Relaxed structures: Im-3m Ta(100) on P63/mmc PtSn(10-11)

10 cells of Ta(100) on 4 of PtSn(10-11), with [01-1] along [01-1-1]; the film is strained by +2.9% and −3.4% in the plane and +0.7% along its normal. The learned potential PET-MAD placed the film on the substrate, for up to three pairs of terminations. DFT then relaxed up to 6 Å on each side of the interface, with the rest of the substrate held and the rest of the film rigid, and the same atoms of each slab alone.

The interface (Pt32Sn32Ta70), relaxed in r2SCAN+rVV10:
134
Lattice="-6.1921 6.5315 0 -10.3201 -6.5315 0 0 0 35.84" pbc="T T F"
Sn -8.252 -5.199 7.085
Sn -10.316 1.332 7.085
Sn -6.188 1.332 7.085
Sn -2.06 1.332 7.085
Pt -10.315 -3.424 7.4
Pt -6.187 -3.424 7.4
Pt -8.251 3.107 7.4
Pt -4.123 3.107 7.4
Sn -12.38 -1.781 7.525
Sn -8.252 -1.781 7.525
Sn -4.124 -1.781 7.525
Sn -6.188 4.75 7.525
Pt -10.322 -5.901 8.721
Pt -12.386 0.631 8.721
Pt -8.258 0.631 8.721
Pt -4.13 0.631 8.721
Sn -10.318 -3.418 10.04
Sn -6.19 -3.418 10.04
Sn -8.254 3.113 10.04
Sn -4.126 3.113 10.04
Pt -12.383 -1.603 10.305
Pt -8.255 -1.603 10.305
Pt -4.127 -1.603 10.305
Pt -6.191 4.928 10.305
Sn -14.447 0.193 10.51
Sn -10.318 0.193 10.51
Sn -6.19 0.193 10.51
Sn -2.062 0.193 10.51
Pt -12.384 -3.913 11.771
Pt -8.256 -3.913 11.771
Pt -10.32 2.618 11.771
Pt -6.192 2.618 11.771
Sn -12.491 -1.49 13.027
Sn -8.298 -1.383 13.007
Sn -4.092 -1.441 13.046
Sn -6.17 4.995 13.064
Pt -1.973 0.306 13.246
Pt -10.439 0.359 13.208
Pt -14.481 0.342 13.288
Pt -6.189 0.397 13.327
Sn -10.313 -4.355 13.489
Sn -12.42 2.192 13.488
Sn -8.282 2.079 13.587
Sn -4.099 2.071 13.6
Pt -10.406 -1.998 14.641
Pt -6.21 -1.988 14.684
Pt -14.485 -2.052 14.825
Pt -8.23 4.474 14.787
Sn -10.786 0.699 15.82
Sn -14.483 0.597 15.932
Sn -1.644 0.599 15.857
Sn -8.313 -2.484 16.177
Sn -6.178 0.324 16.208
Sn -10.4 3.851 16.278
Sn -12.275 -2.796 16.366
Pt -8.378 2.017 16.459
Pt -4.005 2.013 16.473
Sn -6.184 3.573 16.482
Pt -10.016 -4.21 17.528
Pt -6.365 -3.973 17.643
Pt -12.601 -0.407 17.601
Pt -5.997 5.988 17.62
Pt -3.151 -0.588 17.695
Pt -9.402 -0.489 17.728
Ta -7.721 1.113 18.948
Ta -4.215 4.264 18.852
Ta -14.429 1.001 19.019
Ta -4.666 1.145 18.959
Ta -7.721 4.252 18.988
Ta -8.004 -2.29 19.093
Ta -11.245 -2.239 19.078
Ta -4.809 -2.212 19.098
Ta -10.986 1.112 19.141
Ta -1.416 1.081 19.07
Ta -5.9 5.902 20.61
Ta -9.813 -3.911 20.701
Ta -6.488 -3.885 20.741
Ta -12.86 -0.6 20.668
Ta -6.309 -0.571 20.726
Ta -3.038 -0.579 20.714
Ta -9.34 2.694 20.707
Ta -6.073 2.745 20.678
Ta -2.822 2.719 20.7
Ta -9.534 -0.603 20.753
Ta -11.339 -2.225 22.339
Ta -4.741 -2.211 22.345
Ta -14.449 1.016 22.305
Ta -11.127 1.033 22.329
Ta -1.248 1.025 22.3
Ta -7.629 4.33 22.307
Ta -4.327 4.333 22.331
Ta -8.05 -2.246 22.358
Ta -7.827 1.047 22.368
Ta -4.539 1.062 22.361
Ta -9.798 -3.858 23.988
Ta -6.495 -3.858 23.988
Ta -12.894 -0.593 23.988
Ta -9.591 -0.593 23.988
Ta -6.289 -0.593 23.988
Ta -2.986 -0.593 23.988
Ta -9.385 2.673 23.988
Ta -6.082 2.673 23.988
Ta -2.78 2.673 23.988
Ta -5.876 5.939 23.988
Ta -11.348 -2.227 25.671
Ta -8.046 -2.227 25.671
Ta -4.743 -2.227 25.671
Ta -14.444 1.039 25.671
Ta -11.142 1.039 25.671
Ta -7.839 1.039 25.671
Ta -4.537 1.039 25.671
Ta -1.234 1.039 25.671
Ta -7.633 4.304 25.671
Ta -4.331 4.304 25.671
Ta -9.803 -3.861 27.343
Ta -6.5 -3.861 27.343
Ta -12.899 -0.595 27.343
Ta -9.596 -0.595 27.343
Ta -6.294 -0.595 27.343
Ta -2.991 -0.595 27.343
Ta -9.39 2.671 27.343
Ta -6.087 2.671 27.343
Ta -2.785 2.671 27.343
Ta -5.881 5.936 27.343
Ta -11.352 -2.226 28.798
Ta -8.05 -2.226 28.798
Ta -4.747 -2.226 28.798
Ta -14.448 1.039 28.798
Ta -11.146 1.039 28.798
Ta -7.843 1.039 28.798
Ta -4.541 1.039 28.798
Ta -1.238 1.039 28.798
Ta -7.637 4.305 28.798
Ta -4.334 4.305 28.798

The strained slab of Im-3m Ta(100) alone (Ta70), relaxed in r2SCAN+rVV10:
70
Lattice="-6.1921 6.5315 0 -10.3201 -6.5315 0 0 0 23.04" pbc="T T F"
Ta -11.336 -2.213 6.699
Ta -8.034 -2.213 6.699
Ta -4.731 -2.213 6.699
Ta -14.432 1.053 6.699
Ta -11.13 1.053 6.699
Ta -7.827 1.053 6.699
Ta -4.525 1.053 6.699
Ta -1.222 1.053 6.699
Ta -7.621 4.318 6.699
Ta -4.318 4.318 6.699
Ta -9.787 -3.846 8.173
Ta -6.485 -3.846 8.173
Ta -12.883 -0.58 8.173
Ta -9.581 -0.581 8.173
Ta -6.278 -0.58 8.173
Ta -2.976 -0.581 8.173
Ta -9.374 2.685 8.173
Ta -6.072 2.685 8.173
Ta -2.769 2.685 8.173
Ta -5.865 5.951 8.173
Ta -11.334 -2.214 9.817
Ta -8.032 -2.214 9.817
Ta -4.729 -2.214 9.817
Ta -14.43 1.052 9.817
Ta -11.128 1.052 9.817
Ta -7.825 1.052 9.817
Ta -4.523 1.052 9.817
Ta -1.221 1.052 9.817
Ta -7.619 4.318 9.817
Ta -4.317 4.318 9.817
Ta -9.786 -3.847 11.516
Ta -6.483 -3.847 11.516
Ta -12.882 -0.581 11.516
Ta -9.579 -0.581 11.516
Ta -6.277 -0.581 11.516
Ta -2.975 -0.581 11.516
Ta -9.373 2.685 11.516
Ta -6.071 2.685 11.516
Ta -2.768 2.685 11.516
Ta -5.864 5.95 11.516
Ta -11.336 -2.215 13.2
Ta -8.034 -2.215 13.2
Ta -4.731 -2.215 13.2
Ta -14.432 1.05 13.2
Ta -11.13 1.05 13.2
Ta -7.827 1.05 13.2
Ta -4.525 1.05 13.2
Ta -1.222 1.05 13.2
Ta -7.621 4.316 13.2
Ta -4.319 4.316 13.2
Ta -9.791 -3.849 14.871
Ta -6.488 -3.849 14.871
Ta -12.887 -0.584 14.871
Ta -9.584 -0.584 14.871
Ta -6.282 -0.583 14.871
Ta -2.979 -0.583 14.871
Ta -9.378 2.682 14.871
Ta -6.075 2.682 14.871
Ta -2.773 2.682 14.871
Ta -5.869 5.948 14.871
Ta -11.34 -2.215 16.326
Ta -8.038 -2.215 16.326
Ta -4.735 -2.215 16.326
Ta -14.436 1.051 16.326
Ta -11.134 1.051 16.326
Ta -7.831 1.051 16.326
Ta -4.529 1.051 16.326
Ta -1.226 1.051 16.326
Ta -7.625 4.317 16.326
Ta -4.322 4.317 16.326

The interface (Pt32Sn32Ta70), relaxed in r2SCAN+rVV10:
134
Lattice="-6.1921 6.5315 0 -10.3201 -6.5315 0 0 0 35.84" pbc="T T F"
Pt -14.446 -1.099 6.864
Pt -10.318 -1.099 6.864
Pt -6.19 -1.099 6.864
Pt -2.062 -1.099 6.864
Sn -8.251 -5.219 7.718
Sn -10.315 1.312 7.718
Sn -6.187 1.312 7.718
Sn -2.059 1.312 7.718
Pt -10.316 -3.521 8.114
Pt -6.187 -3.521 8.114
Pt -8.251 3.011 8.114
Pt -4.123 3.011 8.114
Sn -12.38 -1.743 8.316
Sn -8.252 -1.742 8.316
Sn -4.124 -1.742 8.316
Sn -6.188 4.789 8.316
Pt -10.32 -5.825 9.567
Pt -12.384 0.706 9.567
Pt -8.256 0.706 9.567
Pt -4.128 0.706 9.567
Sn -10.317 -3.39 10.805
Sn -6.189 -3.39 10.805
Sn -8.253 3.142 10.805
Sn -4.125 3.142 10.805
Pt -12.382 -1.6 11.052
Pt -8.254 -1.6 11.052
Pt -4.126 -1.6 11.052
Pt -6.19 4.931 11.052
Sn -14.446 0.189 11.276
Sn -10.318 0.189 11.276
Sn -6.19 0.189 11.276
Sn -2.062 0.189 11.276
Pt -12.396 -3.917 12.483
Pt -8.242 -3.923 12.494
Pt -10.319 2.636 12.539
Pt -6.226 2.632 12.516
Sn -12.372 -1.471 13.795
Sn -8.372 -1.486 13.784
Sn -4.201 -1.446 13.813
Sn -6.167 5.057 13.817
Pt -14.456 0.333 14.038
Pt -10.347 0.336 14.016
Pt -6.243 0.361 14.012
Pt -2.061 0.36 14.045
Sn -10.326 -4.342 14.161
Sn -4.132 2.142 14.174
Sn -12.409 2.164 14.271
Sn -8.287 2.123 14.378
Pt -8.266 4.576 15.436
Pt -14.353 -1.998 15.545
Pt -6.433 -1.92 15.529
Pt -10.392 -1.972 15.647
Sn -10.315 0.505 16.694
Sn -6.365 0.501 16.725
Pt -10.355 -4.569 16.808
Sn -14.377 0.409 16.793
Pt -4.151 2.024 16.852
Sn -2.103 0.273 16.981
Pt -12.323 2.262 16.983
Sn -4.315 -2.368 17.078
Pt -8.405 2.461 17.248
Sn -6.044 3.893 17.18
Sn -12.343 -2.738 17.447
Sn -8.437 -2.693 17.439
Ta -10.359 -1.165 19.142
Ta -14.01 -1.217 19.217
Ta -6.698 -1.216 19.185
Ta -10.195 1.706 19.237
Ta -13.339 1.703 19.298
Ta -6.889 1.682 19.284
Ta -6.806 5.498 19.312
Ta -10.45 -4.595 19.355
Ta -3.545 -1.054 19.392
Ta -3.654 1.907 19.372
Ta -12.158 -2.88 20.794
Ta -8.72 -2.919 20.796
Ta -5.442 -3.014 20.907
Ta -8.577 0.217 20.89
Ta -8.386 3.518 20.861
Ta -5.215 3.597 20.864
Ta -11.907 0.216 20.972
Ta -15.21 0.328 21.033
Ta -5.269 0.284 21
Ta -1.961 0.424 21.061
Ta -10.544 -4.509 22.538
Ta -10.338 -1.358 22.527
Ta -7.032 -1.38 22.535
Ta -6.862 1.946 22.536
Ta -3.55 2 22.546
Ta -7.242 -4.576 22.571
Ta -13.669 -1.356 22.578
Ta -3.723 -1.368 22.582
Ta -10.121 1.933 22.558
Ta -6.653 5.182 22.583
Ta -12.099 -2.958 24.22
Ta -8.797 -2.958 24.22
Ta -5.494 -2.958 24.22
Ta -15.195 0.307 24.22
Ta -11.893 0.307 24.22
Ta -8.59 0.307 24.22
Ta -5.288 0.307 24.22
Ta -1.985 0.307 24.22
Ta -8.384 3.573 24.22
Ta -5.081 3.573 24.22
Ta -10.553 -4.593 25.903
Ta -13.649 -1.327 25.903
Ta -10.347 -1.327 25.903
Ta -7.045 -1.327 25.903
Ta -3.742 -1.327 25.903
Ta -13.443 1.939 25.903
Ta -10.141 1.939 25.903
Ta -6.838 1.939 25.903
Ta -3.536 1.939 25.903
Ta -6.632 5.205 25.903
Ta -12.104 -2.961 27.574
Ta -8.801 -2.961 27.574
Ta -5.499 -2.961 27.574
Ta -15.2 0.305 27.574
Ta -11.898 0.305 27.574
Ta -8.595 0.305 27.574
Ta -5.293 0.305 27.574
Ta -1.99 0.305 27.574
Ta -8.389 3.571 27.574
Ta -5.086 3.571 27.574
Ta -10.557 -4.592 29.029
Ta -7.255 -4.592 29.029
Ta -13.653 -1.326 29.029
Ta -10.351 -1.326 29.029
Ta -7.049 -1.326 29.029
Ta -3.746 -1.326 29.029
Ta -10.145 1.939 29.029
Ta -6.842 1.939 29.029
Ta -3.54 1.939 29.029
Ta -6.636 5.205 29.029
